Relaxed surfaces of Ta2Si3As (Cmcm)

Miller indices refer to the conventional cell with roughly a = 3.5 Å, b = 29.9 Å, c = 3.5 Å. A slab's termination, or an adsorbate's site, needn't be the most stable one. Unless it was free, the lattice is the bulk crystal's, which may come from another functional.

A (010) slab (2 As, 6 Si and 4 Ta atoms), relaxed in r2SCAN:
12
Lattice="3.5171 0 0 0 3.5382 0 0 0 28.1079" pbc="T T F"
As 0 0.885 7.49
Ta 1.759 2.654 8.574
Si 1.759 0.885 10.516
Si 0 2.654 10.519
Ta 0 0.885 12.54
Si 1.759 2.654 13.246
Si 1.759 0.885 14.862
Ta 0 2.654 15.568
Si 0 0.885 17.589
Si 1.759 2.654 17.592
Ta 1.759 0.885 19.534
As 0 2.654 20.618
